Relaxed crystal structures

GdCu3O3 (P63/mmc), relaxed in r2SCAN:
{"group": "P6_3/mmc", "cell": {"a": 5.881, "c": 6.674}, "sites": [["Gd", "2a", 0, 0, 0], ["Cu", "6h", 0.4727, 0.9454, 0.25], ["O", "6h", 0.8404, 0.6808, 0.25]]}

GdCu3O3 (R-3c), relaxed in r2SCAN:
{"group": "R-3c", "cell": {"a": 10.298, "c": 6.579}, "sites": [["Gd", "6b", 0, 0, 0], ["Cu", "18d", 0.5, 0, 0], ["O", "18e", 0.1609, 0, 0.25]]}

GdCu3O3 (P2/c), relaxed in r2SCAN:
{"group": "P2/c", "cell": {"a": 8.889, "b": 3.653, "c": 6.187, "beta": 104.96}, "sites": [["Gd", "2f", 0.5, 0.2419, 0.25], ["Cu", "2a", 0, 0, 0], ["Cu", "4g", 0.1823, 0.5558, 0.3119], ["O", "2e", 0, 0.2833, 0.25], ["O", "4g", 0.3781, 0.7479, 0.3707]]}

GdCu3O3 (Im-3), relaxed in r2SCAN:
{"group": "Im-3", "cell": {"a": 9.14}, "sites": [["Gd", "8c", 0.25, 0.25, 0.25], ["Cu", "12d", 0.3111, 0, 0], ["Cu", "12e", 0.2846, 0, 0.5], ["O", "24g", 0, 0.2015, 0.2964]]}

GdCu3O3 (R-3c), relaxed in r2SCAN:
{"group": "R-3c", "cell": {"a": 6.488, "c": 15.353}, "sites": [["Gd", "6b", 0, 0, 0], ["Cu", "18d", 0.5, 0, 0], ["O", "18e", 0.3964, 0, 0.25]]}

GdCu3O3 (P2/c), relaxed in r2SCAN:
{"group": "P2/c", "cell": {"a": 44.384, "b": 3.657, "c": 6.24, "beta": 95.64}, "sites": [["Gd", "2f", 0.5, 0.75, 0.25], ["Gd", "4g", 0.2444, 0.2462, 0.2309], ["Gd", "4g", 0.3721, 0.25, 0.9906], ["Cu", "2a", 0, 0, 0], ["Cu", "4g", 0.0369, 0.5, 0.2756], ["Cu", "4g", 0.074, 0, 0.0512], ["Cu", "4g", 0.1109, 0.5005, 0.3271], ["Cu", "4g", 0.1471, 0.0023, 0.1018], ["Cu", "4g", 0.1829, 0.555, 0.3702], ["Cu", "4g", 0.3082, 0.7494, 0.1112], ["Cu", "4g", 0.4361, 0.75, 0.8703], ["O", "2e", 0, 0.2654, 0.25], ["O", "4g", 0.0739, 0.7342, 0.3011], ["O", "4g", 0.1481, 0.2718, 0.3534], ["O", "4g", 0.2208, 0.7501, 0.3818], ["O", "4g", 0.2674, 0.7489, 0.0823], ["O", "4g", 0.349, 0.7499, 0.14], ["O", "4g", 0.3952, 0.75, 0.8412], ["O", "4g", 0.4769, 0.75, 0.8994]]}

GdCu3O3 (P2/c), relaxed in r2SCAN:
{"group": "P2/c", "cell": {"a": 3.691, "b": 12.368, "c": 5.581, "beta": 130.1}, "sites": [["Gd", "2e", 0, 0.4104, 0.25], ["Cu", "2a", 0, 0, 0], ["Cu", "4g", 0.4783, 0.183, 0.0079], ["O", "2f", 0.5, 0.2881, 0.25], ["O", "2f", 0.5, 0.5273, 0.25], ["O", "2f", 0.5, 0.9054, 0.25]]}

GdCu3O3 (P2/c), relaxed in r2SCAN:
{"group": "P2/c", "cell": {"a": 3.676, "b": 24.912, "c": 5.541, "beta": 129.73}, "sites": [["Cu", "2d", 0.5, 0, 0], ["O", "2f", 0.5, 0.0492, 0.25], ["Gd", "2e", 0, 0.111, 0.25], ["O", "2f", 0.5, 0.8578, 0.25], ["O", "2f", 0.5, 0.1691, 0.25], ["Gd", "2e", 0, 0.7997, 0.25], ["O", "2f", 0.5, 0.7388, 0.25], ["Cu", "4g", 0.5217, 0.3136, 0.9927], ["O", "2f", 0.5, 0.3581, 0.25], ["Cu", "4g", 0.0007, 0.4049, -0.0007], ["O", "2f", 0.5, 0.5485, 0.25], ["Cu", "2b", 0.5, 0.5, 0]]}

GdCu3O3 (P-4), relaxed in r2SCAN:
{"group": "P-4", "cell": {"a": 3.96, "c": 24.728}, "sites": [["Gd", "2g", 0, 0.5, 0.9416], ["Gd", "2g", 0, 0.5, 0.1529], ["Cu", "4h", 0.2803, 0.2575, 0.2643], ["Cu", "4h", 0.2498, 0.7491, 0.3557], ["Cu", "4h", 0.2503, 0.2503, 0.4521], ["O", "1a", 0, 0, 0], ["O", "2f", 0.5, 0.5, 0.0953], ["O", "2e", 0, 0, 0.116], ["O", "2f", 0.5, 0.5, 0.2116], ["O", "2e", 0, 0, 0.3077], ["O", "2f", 0.5, 0.5, 0.404], ["O", "1b", 0, 0, 0.5]]}

GdCu3O3 (P2221), relaxed in r2SCAN:
{"group": "P222_1", "cell": {"a": 3.669, "b": 12.246, "c": 8.655}, "sites": [["Gd", "2a", 0.4837, 0, 0], ["Gd", "2c", 0, 0.82, 0.25], ["Cu", "4e", 0.7844, 0.2268, 0.1243], ["Cu", "4e", 0.233, 0.4099, 0.1271], ["Cu", "4e", 0.699, 0.5948, 0.1232], ["O", "2d", 0.5, 0.9381, 0.25], ["O", "2d", 0.5, 0.699, 0.25], ["O", "2d", 0.5, 0.3157, 0.25], ["O", "2b", -0.0389, 0.5, 0], ["O", "4e", -0.0129, 0.1209, 0.0031]]}

GdCu3O3 (Pccn), relaxed in r2SCAN:
{"group": "Pccn", "cell": {"a": 3.69, "b": 4.269, "c": 24.695}, "sites": [["Gd", "4d", 0.25, 0.75, 0.2051], ["Cu", "4a", 0, 0, 0], ["Cu", "8e", 0.5299, 0.9904, 0.0913], ["O", "4c", 0.25, 0.25, 0.0482], ["O", "4c", 0.25, 0.25, 0.8563], ["O", "4c", 0.25, 0.25, 0.2364]]}

GdCu3O3 (P2/c), relaxed in r2SCAN+rVV10:
{"group": "P2/c", "cell": {"a": 3.676, "b": 12.33, "c": 5.569, "beta": 130.21}, "sites": [["Gd", "2e", 0, 0.4101, 0.25], ["Cu", "2a", 0, 0, 0], ["Cu", "4g", 0.4782, 0.1831, 0.0079], ["O", "2f", 0.5, 0.2883, 0.25], ["O", "2f", 0.5, 0.5275, 0.25], ["O", "2f", 0.5, 0.905, 0.25]]}

GdCu3O3 (P2/c), relaxed in r2SCAN+rVV10:
{"group": "P2/c", "cell": {"a": 44.31, "b": 3.639, "c": 6.213, "beta": 95.64}, "sites": [["Gd", "2f", 0.5, 0.75, 0.25], ["Gd", "4g", 0.2443, 0.2468, 0.2344], ["Gd", "4g", 0.3721, 0.25, 0.9926], ["Cu", "2a", 0, 0, 0], ["Cu", "4g", 0.0369, 0.5, 0.277], ["Cu", "4g", 0.074, 0.0001, 0.0541], ["Cu", "4g", 0.1109, 0.5001, 0.3313], ["Cu", "4g", 0.1471, 0.0027, 0.1069], ["Cu", "4g", 0.1829, 0.5562, 0.3748], ["Cu", "4g", 0.3081, 0.7494, 0.1139], ["Cu", "4g", 0.436, 0.75, 0.8713], ["O", "2e", 0, 0.2666, 0.25], ["O", "4g", 0.0739, 0.733, 0.304], ["O", "4g", 0.1481, 0.2728, 0.3587], ["O", "4g", 0.2207, 0.7521, 0.3851], ["O", "4g", 0.2673, 0.749, 0.0858], ["O", "4g", 0.3489, 0.75, 0.1419], ["O", "4g", 0.3952, 0.75, 0.8433], ["O", "4g", 0.4768, 0.75, 0.8993]]}

GdCu3O3 (Pnna), relaxed in r2SCAN:
{"group": "Pnna", "cell": {"a": 5.781, "b": 16.458, "c": 8.139}, "sites": [["Gd", "8e", 0.0383, 0.0839, 0.1341], ["Cu", "8e", 0.069, 0.168, 0.7489], ["Cu", "8e", 0.1448, 0.737, 0.9851], ["Cu", "8e", 0.1771, 0.5731, 0.0275], ["O", "4c", 0.25, 0, 0.3088], ["O", "4c", 0.25, 0, 0.9561], ["O", "8e", 0.142, 0.6617, 0.4208], ["O", "8e", 0.1464, 0.645, 0.8556]]}
